Relaxed crystal structures

Ga2GeS (Pna21), relaxed in r2SCAN:
{"group": "Pna2_1", "cell": {"a": 6.882, "b": 7.871, "c": 6.523}, "sites": [["Ga", "4a", 0.0872, 0.1196, 0.37], ["Ga", "4a", 0.08, 0.6299, 0.3752], ["Ge", "4a", 0.0914, 0.123, -0.0013], ["S", "4a", 0.0774, 0.627, -0.001]]}
